Relaxed structures from a DFT study of these cases:
- Ti on Al's site in Al2Ti (Cmmm)
- interstitial Ti in Al2Ti (Cmmm)
- Al on Ti's site in Al2Ti (Cmmm)
- Ti vacancy in Al2Ti (Cmmm)
- Al vacancy in Al2Ti (Cmmm)
- interstitial Al in Al2Ti (Cmmm)

They can include metastable forms and reference structures, such as a clean host or a free molecule. Learned potentials proposed many of the starting structures, and made any amorphous part.

A periodic cell (Al65Ti31), relaxed in r2SCAN:
96
Lattice="-7.8275 0 7.9828 -7.8275 0 -7.9828 7.8275 -12.0748 0" pbc="T T T"
Al -1.956 -9.982 -5.99
Al -3.911 -8.114 -5.992
Al -3.915 -3.962 -5.971
Al -5.871 -2.091 -5.993
Al -7.825 -0.002 -5.986
Al -1.956 -12.07 -3.99
Ti -3.914 -10.185 -3.993
Ti 0.002 -10.185 -3.993
Ti -5.87 -7.917 -3.992
Ti -1.956 -7.932 -3.995
Al -3.91 -6.04 -3.993
Al -0.002 -6.04 -3.993
Ti -5.87 -4.152 -3.992
Ti -1.956 -4.158 -3.951
Ti -7.831 -1.899 -3.978
Ti -3.909 -1.899 -4.006
Al -5.87 -0.005 -3.992
Al -3.918 -12.073 -1.994
Al 0.006 -12.073 -1.994
Al -5.872 -9.995 -1.998
Al -1.956 -9.996 -1.998
Al 1.96 -9.994 -1.998
Al -7.829 -8.114 -1.992
Al -3.913 -8.126 -1.999
Al 0.001 -8.126 -1.999
Al -1.956 -6.051 -1.993
Al -9.784 -5.996 -1.981
Al -5.873 -6.036 -1.991
Al 1.961 -6.036 -1.991
Al -7.824 -3.962 -2.013
Al -3.915 -3.958 -1.996
Al 0.003 -3.958 -1.996
Al -9.783 -2.06 -2.037
Al -5.869 -2.091 -1.992
Al -1.956 -2.084 -1.995
Al -3.914 -0.002 -1.999
Al 5.871 -12.072 -0.001
Ti -7.828 -10.183 -0.001
Ti -3.917 -10.188 -0.001
Ti 0.005 -10.188 -0.001
Ti 3.916 -10.183 -0.001
Ti -9.784 -7.915 -0.001
Ti -5.861 -7.941 -0.001
Ti -1.956 -7.935 -0.001
Ti 1.949 -7.941 -0.001
Al -11.74 -6.013 -0.001
Al -7.827 -6.013 -0.001
Al -3.913 -6.048 -0.001
Al 0.001 -6.048 -0.001
Ti -1.956 -4.157 -0.001
Ti -5.84 -4.145 -0.001
Ti 1.928 -4.145 -0.001
Al -9.783 -3.923 -0.001
Ti -11.718 -1.907 -0.001
Ti -7.849 -1.907 -0.001
Ti -3.912 -1.888 -0.001
Ti -0.001 -1.888 -0.001
Al -13.699 -0.004 -0.001
Al -9.784 -0.007 -0.001
Al -5.867 -0.004 -0.001
Al -3.918 -12.073 1.993
Al 0.006 -12.073 1.993
Al -5.872 -9.995 1.997
Al -1.956 -9.996 1.997
Al 1.96 -9.995 1.997
Al -7.829 -8.114 1.991
Al -3.913 -8.126 1.998
Al 0.001 -8.126 1.998
Al -1.956 -6.051 1.991
Al -9.784 -5.996 1.98
Al -5.873 -6.036 1.99
Al 1.961 -6.036 1.99
Al -7.824 -3.962 2.011
Al -3.915 -3.958 1.995
Al 0.003 -3.958 1.995
Al -9.783 -2.06 2.036
Al -5.869 -2.091 1.99
Al -1.956 -2.084 1.994
Al -3.914 -0.002 1.997
Ti -1.956 -4.158 3.95
Al -1.956 -12.07 3.989
Ti -3.914 -10.185 3.991
Ti 0.002 -10.185 3.991
Ti -5.87 -7.917 3.991
Ti -1.956 -7.932 3.994
Al -3.91 -6.04 3.992
Al -0.002 -6.04 3.992
Ti -5.87 -4.152 3.991
Ti -7.831 -1.899 3.976
Ti -3.909 -1.899 4.005
Al -5.87 -0.005 3.991
Al -1.956 -9.982 5.989
Al -3.911 -8.114 5.991
Al -3.915 -3.962 5.97
Al -5.871 -2.091 5.991
Al -7.825 -0.002 5.984

A periodic cell (Al63Ti33), relaxed in r2SCAN:
96
Lattice="-7.8275 0 7.9828 -7.8275 0 -7.9828 7.8275 -12.0748 0" pbc="T T T"
Al -1.957 -9.991 -5.992
Al -3.911 -8.118 -5.988
Al -3.915 -3.95 -5.981
Al -5.877 -2.08 -5.979
Al -7.834 0 -5.99
Ti -3.924 -10.182 -4.008
Ti 0.009 -10.183 -4.008
Ti -5.871 -7.922 -3.992
Ti -1.957 -7.94 -3.985
Al -3.91 -6.038 -3.992
Al -0.005 -6.038 -3.992
Ti -5.871 -4.154 -3.992
Ti -1.957 -4.136 -3.999
Ti -7.818 -1.893 -4.009
Ti -3.924 -1.894 -3.976
Al -9.785 -0.001 -3.986
Al -5.871 -0.001 -3.992
Al -5.877 -9.996 -2.005
Al -1.957 -10.035 -1.99
Al 1.962 -9.996 -2.005
Al -7.831 -8.118 -1.996
Al -3.914 -8.127 -2.003
Al -0.001 -8.127 -2.003
Al -9.785 -6.033 -1.996
Al -5.871 -6.038 -1.996
Al -1.957 -6.043 -1.996
Al 1.956 -6.038 -1.996
Al -3.911 -3.958 -1.997
Al -0.003 -3.958 -1.997
Al -7.828 -3.95 -2.004
Al -5.865 -2.08 -2.005
Al -1.957 -2.085 -1.993
Al -9.784 -2.042 -1.99
Al -11.719 -0.001 -1.982
Al -7.85 -0.001 -1.982
Al -3.907 -0.001 -1.995
Ti -7.827 -10.184 -0.001
Ti -3.967 -10.162 -0.001
Ti 0.053 -10.162 -0.001
Ti 3.913 -10.184 -0.001
Ti -1.957 -7.959 -0.001
Ti -9.785 -7.922 -0.001
Ti -5.872 -7.924 -0.001
Ti 1.958 -7.925 -0.001
Al -11.737 -6.028 -0.001
Al -7.833 -6.028 -0.001
Al -3.909 -6.048 -0.001
Al -0.005 -6.048 -0.001
Ti -5.869 -4.152 -0.001
Ti -1.957 -4.154 -0.001
Ti 1.955 -4.151 -0.001
Ti -9.785 -4.118 -0.001
Ti -11.795 -1.914 -0.001
Ti -7.774 -1.915 0
Ti -3.914 -1.892 -0.001
Ti 0 -1.892 -0.001
Al -13.712 -0.001 -0.001
Ti -9.784 -0.001 0
Al -5.856 -0.001 -0.001
Al -1.957 -0.001 -0.001
Al -5.877 -9.996 2.003
Al -1.957 -10.034 1.988
Al 1.963 -9.996 2.003
Al -7.831 -8.118 1.995
Al -3.914 -8.126 2.002
Al 0 -8.127 2.002
Al -9.785 -6.033 1.994
Al -5.871 -6.038 1.994
Al -1.957 -6.043 1.994
Al 1.956 -6.038 1.995
Al -7.828 -3.95 2.002
Al -3.911 -3.958 1.995
Al -0.003 -3.958 1.995
Al -5.865 -2.08 2.003
Al -1.957 -2.085 1.991
Al -9.784 -2.043 1.989
Al -11.72 -0.001 1.981
Al -7.849 0 1.981
Al -3.907 0 1.993
Ti -3.923 -10.182 4.006
Ti 0.009 -10.182 4.006
Ti -5.871 -7.922 3.99
Ti -1.958 -7.94 3.984
Al -3.91 -6.038 3.99
Al -0.005 -6.038 3.991
Ti -5.871 -4.154 3.991
Ti -1.957 -4.136 3.998
Ti -7.818 -1.893 4.006
Ti -3.924 -1.893 3.974
Al -9.785 -0.001 3.983
Al -5.871 -0.001 3.991
Al -1.957 -9.991 5.99
Al -3.911 -8.118 5.986
Al -3.914 -3.95 5.979
Al -5.877 -2.08 5.978
Al -7.835 -0.001 5.988

A periodic cell (Al63Ti33), relaxed in r2SCAN:
96
Lattice="-7.8275 0 7.9828 -7.8275 0 -7.9828 7.8275 -12.0748 0" pbc="T T T"
Al -1.959 -9.998 -5.989
Al -3.914 -8.128 -5.989
Al -1.96 -6.045 -5.989
Al -3.914 -3.944 -5.989
Al -5.842 -2.064 -5.989
Al -7.817 0.001 -5.988
Ti -3.914 -10.186 -3.992
Ti -0.011 -10.178 -3.985
Ti -5.875 -7.933 -3.991
Ti -1.953 -7.933 -3.991
Al -3.914 -6.043 -3.997
Ti -5.873 -4.159 -3.996
Ti -1.956 -4.159 -3.996
Ti -7.838 -1.895 -3.985
Ti -3.914 -1.925 -3.98
Al -9.786 0.001 -3.998
Al -5.861 0.001 -4.009
Al -5.876 -9.992 -1.993
Al -1.953 -9.992 -1.993
Al 1.951 -9.992 -2.001
Al -7.828 -8.114 -1.997
Al -3.914 -8.112 -1.999
Al -0.001 -8.114 -1.997
Al -5.874 -6.036 -1.997
Al -1.955 -6.036 -1.997
Al 1.954 -6.036 -1.997
Al -7.828 -3.958 -1.997
Al -3.914 -3.961 -1.995
Al -0.001 -3.958 -1.997
Al -9.78 -2.081 -1.993
Al -5.876 -2.081 -2.001
Al -1.953 -2.081 -2.001
Al -11.742 0.001 -1.996
Al -7.828 0.001 -1.997
Al -3.914 0.001 -1.998
Ti -7.838 -10.178 -0.01
Ti 0.009 -10.178 -0.01
Ti 3.913 -10.186 -0.002
Ti -3.914 -10.148 -0.015
Ti -9.781 -7.933 -0.003
Ti -5.873 -7.914 0.001
Ti -1.956 -7.914 0.001
Ti 1.952 -7.933 -0.003
Al -7.828 -6.036 0.001
Al -3.914 -6.03 0.003
Al -0.001 -6.036 0.001
Al 3.913 -6.043 0.003
Ti -9.783 -4.159 0.001
Ti 1.954 -4.159 0.001
Ti -5.875 -4.14 -0.003
Ti -1.953 -4.14 -0.003
Ti -11.742 -1.925 -0.015
Ti -7.818 -1.895 -0.01
Ti -3.914 -1.886 -0.002
Ti -0.011 -1.895 -0.01
Al -13.689 0.001 0.015
Al -9.795 0.001 0.015
Al -5.871 0.001 0.004
Al -1.958 0.001 0.004
Al -5.842 -10.009 1.994
Al -1.987 -10.009 1.994
Al 1.958 -9.998 1.994
Al -7.821 -8.131 1.994
Al -3.914 -8.129 1.994
Al -0.007 -8.131 1.994
Al -5.869 -6.028 1.994
Al -1.959 -6.028 1.994
Al 1.958 -6.045 1.994
Al -7.835 -3.941 1.994
Al -3.914 -3.944 1.994
Al 0.006 -3.941 1.994
Al -9.814 -2.064 1.994
Al -5.87 -2.075 1.994
Al -1.959 -2.075 1.994
Ti -11.742 0.001 1.994
Al -7.839 0.001 1.994
Al -3.914 0.001 1.994
Ti 0.009 -10.178 3.998
Ti -3.914 -10.148 4.003
Ti -5.873 -7.914 3.987
Ti -1.956 -7.914 3.987
Al -7.828 -6.036 3.988
Al -3.914 -6.03 3.986
Al -0.001 -6.036 3.987
Ti -5.875 -4.14 3.992
Ti -1.953 -4.14 3.992
Ti -7.818 -1.895 3.998
Ti -3.914 -1.886 3.991
Al -9.795 0.001 3.974
Al -5.871 0.001 3.985
Al -1.953 -9.992 5.982
Al -3.914 -8.112 5.987
Al -1.955 -6.036 5.986
Al -3.914 -3.961 5.984
Al -5.876 -2.081 5.989
Al -7.828 0.001 5.986

A periodic cell (Al63Ti33), relaxed in r2SCAN:
96
Lattice="-7.8275 0 7.9828 -7.8275 0 -7.9828 7.8275 -12.0748 0" pbc="T T T"
Al -0.007 -12.072 -5.988
Al -1.957 -9.994 -5.988
Al -3.917 -8.124 -5.988
Al -1.957 -6.045 -5.988
Al -3.93 -3.947 -5.988
Al -5.874 -2.085 -5.988
Al 1.951 -12.068 -3.997
Ti -3.912 -10.183 -3.988
Ti -0.002 -10.183 -3.988
Ti -5.877 -7.931 -3.994
Ti -1.957 -7.924 -4.003
Al -3.924 -6.037 -4.004
Ti -5.891 -4.153 -3.984
Ti -1.957 -4.134 -4.019
Ti -7.831 -1.894 -3.994
Ti -3.934 -1.898 -3.983
Al -9.784 0.001 -3.992
Al -3.905 -12.072 -1.994
Al -0.009 -12.072 -1.994
Al 3.922 -12.072 -1.999
Al -5.871 -9.989 -1.997
Al -1.957 -9.99 -1.999
Al 1.957 -9.989 -1.997
Al -7.828 -8.118 -1.989
Al -3.914 -8.118 -2.005
Al 0 -8.118 -2.005
Al -9.785 -6.03 -1.983
Al -5.871 -6.043 -1.997
Al -1.957 -6.03 -2.011
Al 1.957 -6.043 -1.997
Al -7.827 -3.959 -1.998
Al -3.914 -3.959 -1.995
Al 0 -3.959 -1.995
Al -9.784 -2.088 -1.987
Al -5.871 -2.076 -1.997
Al -1.957 -2.088 -2.006
Al -5.877 -12.067 0.003
Al 1.962 -12.068 0.004
Ti -7.83 -10.183 -0.005
Ti -3.916 -10.171 -0.011
Ti 0.002 -10.171 -0.011
Ti 3.916 -10.183 -0.005
Ti -9.785 -7.924 0.01
Ti -5.864 -7.931 0.001
Ti -1.957 -7.929 -0.009
Ti 1.95 -7.931 0.001
Al -7.817 -6.036 0.01
Al -3.909 -6.041 -0.006
Al -0.005 -6.041 -0.006
Al 3.903 -6.037 0.01
Ti -5.851 -4.153 -0.009
Ti 1.937 -4.153 -0.009
Ti -9.785 -4.135 0.026
Ti -1.957 -4.147 0
Ti -11.762 -1.897 -0.011
Ti -7.807 -1.898 -0.011
Ti -3.91 -1.894 0.001
Ti -0.004 -1.894 0.001
Al -9.784 -0.018 0.021
Al -1.957 0.001 -0.001
Al 3.92 -12.072 1.995
Al -5.867 -9.996 1.995
Al -1.957 -9.999 1.995
Al 1.953 -9.996 1.995
Al -7.825 -8.124 1.995
Al -3.909 -8.121 1.995
Al -0.005 -8.121 1.995
Al -5.867 -6.036 1.994
Al -1.957 -6.04 1.995
Al 1.953 -6.035 1.995
Al -3.909 -3.956 1.995
Al -0.006 -3.956 1.995
Al -7.811 -3.947 1.995
Ti -9.784 -2.071 1.994
Al -5.868 -2.086 1.995
Al -1.957 -2.082 1.995
Al -11.732 -0.006 1.994
Al -7.837 -0.006 1.994
Al 1.962 -12.068 3.986
Ti -3.916 -10.171 4
Ti 0.001 -10.171 4
Ti -5.864 -7.931 3.988
Ti -1.957 -7.929 3.999
Al -7.817 -6.036 3.979
Al -3.909 -6.041 3.995
Al -0.005 -6.041 3.995
Ti -5.851 -4.153 3.998
Ti -1.957 -4.147 3.989
Ti -7.807 -1.898 4
Ti -3.91 -1.894 3.989
Al -9.785 -0.018 3.967
Al -0.009 -12.072 5.983
Al -1.957 -9.99 5.988
Al -3.914 -8.118 5.994
Al -3.914 -3.959 5.984
Al -5.871 -2.076 5.986

A periodic cell (Al65Ti32), relaxed in r2SCAN:
97
Lattice="-7.8275 0 7.9828 -7.8275 0 -7.9828 7.8275 -12.0748 0" pbc="T T T"
Al -1.953 -9.989 -5.989
Al -3.914 -8.122 -5.989
Al -5.861 -6.042 -5.989
Al -1.967 -6.042 -5.989
Al -3.914 -3.999 -5.989
Al -5.953 -2.325 -5.988
Al -7.836 0 -5.989
Ti -3.913 -1.793 -4.115
Ti -3.914 -10.181 -4.024
Ti -0.016 -10.168 -3.984
Ti -5.863 -7.929 -3.978
Ti -1.965 -7.929 -3.978
Al -7.827 -6.037 -3.982
Al -3.914 -6.049 -3.986
Al 0 -6.038 -3.982
Ti -5.873 -4.179 -3.979
Ti -1.955 -4.18 -3.979
Ti -7.843 -1.907 -3.984
Al -9.786 0 -3.995
Al -5.944 0 -3.713
Al -5.853 -9.966 -1.998
Al -1.975 -9.965 -1.998
Al 1.975 -9.966 -1.996
Al -7.827 -8.116 -1.997
Al -3.914 -8.129 -1.977
Al 0 -8.116 -1.997
Al -5.869 -6.038 -1.997
Al -1.958 -6.038 -1.997
Al -7.828 -3.959 -1.997
Al 0 -3.959 -1.997
Al -3.914 -3.947 -2.017
Al -9.803 -2.11 -1.998
Al -5.853 -2.11 -1.997
Al -1.975 -2.11 -1.996
Al -11.742 0 -2.036
Al -7.827 0 -1.997
Al -3.915 0 -1.958
Al -13.771 0 -0.281
Al -9.712 0 -0.285
Ti -7.843 -10.168 -0.01
Ti 0.015 -10.169 -0.01
Ti 3.914 -10.181 0.03
Ti -9.792 -7.929 -0.017
Ti -5.873 -7.896 -0.015
Ti -1.955 -7.895 -0.016
Ti 1.965 -7.929 -0.016
Al -7.828 -6.038 -0.012
Al -3.914 -6.026 -0.008
Al 0 -6.037 -0.012
Al 3.913 -6.049 -0.009
Ti -9.782 -4.18 -0.016
Ti 1.955 -4.179 -0.015
Ti -5.863 -4.146 -0.017
Ti -1.965 -4.146 -0.017
Ti -7.812 -1.906 -0.01
Ti -3.914 -1.895 0.029
Ti -0.016 -1.907 -0.01
Al -5.869 0 0
Al -1.959 0 0.001
Ti -3.913 -10.282 0.121
Ti -11.741 -1.793 0.121
Al 1.953 -9.989 1.994
Al -5.953 -9.75 1.994
Al -1.875 -9.747 1.994
Al -7.878 -8.062 1.994
Al -3.914 -8.077 1.994
Al 0.051 -8.062 1.994
Al -5.861 -6.033 1.994
Al -1.966 -6.033 1.994
Al -7.777 -4.014 1.994
Al -3.914 -3.953 1.994
Al -0.05 -4.013 1.994
Al -9.703 -2.328 1.994
Al -5.875 -2.086 1.994
Al -1.953 -2.086 1.994
Al -12.904 0 1.994
Al -10.566 0 1.994
Al -7.815 0 1.994
Al -3.914 0 1.994
Ti -3.914 -10.282 3.867
Ti 0.015 -10.169 3.999
Ti -5.873 -7.896 4.004
Ti -1.955 -7.895 4.004
Al -3.914 -6.027 3.997
Ti -5.863 -4.146 4.005
Ti -1.965 -4.146 4.005
Ti -7.812 -1.906 3.999
Ti -3.914 -1.895 3.959
Al -5.869 0 3.988
Al -9.712 0 4.273
Al -1.975 -9.965 5.987
Al -3.914 -8.129 5.965
Al -5.869 -6.038 5.986
Al -1.958 -6.038 5.986
Al -3.914 -3.947 6.006
Al -5.853 -2.11 5.985
Al -7.827 0 5.986

A periodic cell (Al64Ti33), relaxed in r2SCAN:
97
Lattice="-7.8275 0 7.9828 -7.8275 0 -7.9828 7.8275 -12.0748 0" pbc="T T T"
Al -1.958 -9.947 -6.012
Al -3.919 -8.126 -5.979
Al -1.957 -6.038 -5.988
Al -3.919 -3.951 -5.996
Al -5.871 -2.091 -5.988
Al -7.777 -0.001 -6.025
Al -9.785 -0.001 -4.426
Al -5.828 -0.001 -4.055
Ti -5.878 -7.922 -4.005
Ti -1.957 -7.856 -4.025
Al -3.922 -6.022 -3.999
Ti -5.864 -4.155 -4.005
Ti -1.957 -4.143 -4.006
Ti -3.901 -1.911 -3.971
Ti -3.843 -10.244 -3.913
Ti -0.072 -10.244 -3.914
Ti -7.899 -1.833 -3.914
Al -5.903 -9.926 -1.996
Al 1.988 -9.926 -1.996
Al -1.957 -9.623 -1.996
Al -7.841 -8.106 -1.997
Al -3.955 -8.044 -1.996
Al 0.04 -8.044 -1.996
Al -5.871 -6.038 -1.997
Al -1.958 -6.015 -1.996
Al 1.956 -6.038 -1.996
Al -7.787 -4.033 -1.996
Al -3.901 -3.971 -1.997
Al -0.013 -3.971 -1.997
Al -9.785 -2.454 -1.996
Al -5.839 -2.151 -1.997
Al -1.958 -2.078 -1.997
Al -12.205 -0.001 -1.996
Ti -9.786 -0.001 -1.997
Al -7.366 -0.001 -1.996
Al -3.933 -0.001 -1.996
Ti -3.843 -10.244 -0.079
Ti -0.072 -10.244 -0.079
Ti -11.671 -1.833 -0.079
Ti -7.899 -1.833 -0.079
Ti -7.841 -10.166 -0.022
Ti 3.926 -10.166 -0.023
Ti -9.785 -7.934 0.013
Ti -5.878 -7.922 0.012
Ti -1.957 -7.857 0.032
Ti 1.963 -7.922 0.012
Al -7.82 -6.055 0.006
Al 3.905 -6.055 0.007
Al -3.922 -6.022 0.006
Al 0.007 -6.022 0.007
Ti -9.785 -4.221 0.032
Ti -5.864 -4.155 0.012
Ti 1.949 -4.155 0.012
Ti -1.957 -4.143 0.013
Ti -3.901 -1.911 -0.022
Ti -0.014 -1.911 -0.022
Al -1.958 -0.001 0
Al -13.742 -0.001 0.063
Al -5.828 -0.001 0.062
Al -9.785 -0.001 0.433
Al -5.871 -9.986 1.995
Al 1.956 -9.986 1.995
Al -1.957 -9.947 2.019
Al -7.823 -8.126 2.003
Al -3.919 -8.126 1.987
Al 0.004 -8.127 1.986
Al -5.871 -6.038 1.995
Al -1.957 -6.038 1.995
Al 1.956 -6.038 1.995
Al -7.823 -3.95 1.987
Al -3.919 -3.951 2.004
Al 0.004 -3.95 2.003
Al -9.785 -2.13 2.019
Al -5.871 -2.091 1.995
Al -1.957 -2.13 1.971
Al -11.792 -0.001 2.032
Al -7.778 -0.001 2.032
Al -3.965 -0.001 1.958
Al -5.914 -0.001 3.927
Ti -3.901 -10.166 4.012
Ti -0.014 -10.166 4.012
Ti -5.864 -7.922 3.978
Ti -1.957 -7.934 3.976
Al -3.922 -6.055 3.983
Al 0.007 -6.055 3.983
Al -7.82 -6.022 3.983
Ti -5.878 -4.155 3.978
Ti -1.957 -4.221 3.958
Ti -7.841 -1.911 4.012
Al -9.785 -0.001 3.99
Ti -3.843 -1.833 4.069
Al -1.957 -9.998 5.986
Al -3.901 -8.106 5.986
Al -1.957 -6.062 5.986
Al -3.955 -4.033 5.986
Al -5.903 -2.151 5.986
Al -7.81 -0.001 5.986
